Relaxed point defects in NiHfB2O6 (R-3)

Each is one defect in a periodic cell, named by the atoms that it adds and removes. Nearby atoms may have rearranged, and its site needn't be the most stable one. Unless it was free, the lattice is the bulk crystal's, which may come from another functional.

One O vacancy (B28Hf14Ni14O83), relaxed in r2SCAN+U:
139
Lattice="7.0969 -1.3658 9.9736 4.7313 5.4632 -9.9736 0 0 29.9208" pbc="T T T"
O 4.029 4.285 -6.233
B 7.1 4.09 -3.783
O 3.041 2.893 -3.745
O 5.722 4.101 -3.747
Hf 4.729 5.453 -2.492
B 4.727 2.727 -1.212
O 6.104 2.715 -1.245
O 4.051 3.926 -1.237
O 8.781 3.927 -1.247
Ni 7.092 4.093 -0.002
B 2.333 1.385 1.234
O 7.791 2.549 1.239
O 5.412 4.263 1.247
O 10.137 4.257 1.235
O 3.048 2.562 1.253
Hf 4.724 2.732 2.492
Hf 9.458 2.722 2.491
O 4.05 1.189 3.74
O 6.391 2.919 3.745
O 3.705 4.075 3.737
O 8.474 4.083 3.74
O 1.378 -0.017 3.75
B 7.097 4.102 3.771
Ni 2.356 1.364 4.982
Ni 7.094 1.364 4.983
O 3.065 -0.185 6.218
O 5.402 1.531 6.222
O 3.346 2.742 6.222
B 4.724 2.729 6.194
O 8.083 2.739 6.225
B 9.46 2.725 6.199
O 5.424 3.915 6.223
O 10.159 3.911 6.229
Hf 4.73 -0.007 7.47
Hf 7.093 4.094 7.476
O 1.664 0.177 8.731
O 6.398 0.174 8.721
O 3.74 1.349 8.72
O 8.475 1.346 8.735
O 6.421 2.559 8.726
O 4.023 4.277 8.72
O 8.761 4.271 8.732
B 2.363 1.363 8.755
B 7.099 1.359 8.756
Ni 7.092 -1.363 9.978
Ni 4.727 2.733 9.951
Ni 9.462 2.731 9.978
B 0.017 0.007 11.198
O 3.354 0.006 11.209
B 4.728 -0.012 11.163
O 8.05 0.043 11.249
O 5.427 1.177 11.169
O 3.045 2.905 11.208
O 7.77 2.901 11.233
O 5.723 4.11 11.193
B 7.098 4.102 11.18
O 10.466 4.12 11.215
Hf 2.417 1.377 12.48
Hf 7.023 1.403 12.479
Hf 4.727 5.455 12.458
B 7.1 -1.361 13.746
O 1.698 -0.157 13.72
O 6.425 -0.157 13.719
O 4.137 1.552 13.701
O 8.703 1.553 13.725
B 4.917 2.71 13.708
B 9.424 2.728 13.74
O 4.182 3.888 13.705
O 8.745 3.925 13.705
Ni 7.019 4.031 14.906
Ni 4.737 -0.004 14.961
Ni 11.822 4.093 14.953
O 3.042 0.162 16.196
O 7.772 0.16 16.204
B 2.362 1.36 16.168
O 5.717 1.369 16.198
B 7.093 1.356 16.172
O 3.065 2.544 16.193
O 7.782 2.547 16.189
O 5.409 4.263 16.214
O 10.131 4.259 16.187
B 4.731 5.46 16.169
Hf 9.449 2.735 17.443
Hf 4.727 2.727 17.452
O 1.369 -0.015 18.697
B 4.73 -0.006 18.734
O 6.107 -0.018 18.705
O 4.051 1.192 18.703
O 8.783 1.197 18.701
O 6.394 2.905 18.706
O 3.738 4.081 18.702
B 7.088 4.093 18.737
O 8.466 4.085 18.705
B 11.82 4.097 18.725
Ni 2.361 1.364 19.94
Ni 7.101 1.358 19.951
O 3.069 -0.178 21.18
O 7.822 -0.179 21.21
O 5.408 1.531 21.189
O 3.353 2.741 21.185
B 4.73 2.729 21.158
O 8.082 2.745 21.183
B 9.458 2.734 21.151
O 5.428 3.916 21.189
O 10.154 3.922 21.182
Hf 4.734 -0.003 22.44
Hf 7.096 4.098 22.439
O 1.665 0.17 23.679
O 6.402 0.176 23.691
O 3.743 1.35 23.691
O 8.487 1.347 23.69
B 2.366 1.355 23.719
B 7.106 1.36 23.718
O 6.428 2.558 23.689
O 8.778 4.262 23.682
Ni 4.73 2.728 24.93
Ni 9.492 2.713 24.92
B 4.716 -0.007 26.135
O 3.342 0.001 26.169
O 8.083 0.007 26.17
O 5.421 1.179 26.167
O 7.78 2.892 26.164
O 10.451 4.102 26.16
Hf 2.365 1.35 27.421
Hf 7.089 1.363 27.417
O 1.68 -0.171 28.686
O 6.411 -0.168 28.671
O 4.027 1.542 28.68
O 8.758 1.542 28.671
B 9.458 2.728 28.702
Ni 4.717 0.004 29.92
B 7.092 1.362 31.129
O 3.008 0.183 31.166
O 7.773 0.166 31.153
O 5.713 1.376 31.161
B 4.734 -0.007 33.69
O 6.111 -0.017 33.662
O 8.784 1.189 33.664
O 7.792 -0.181 36.142
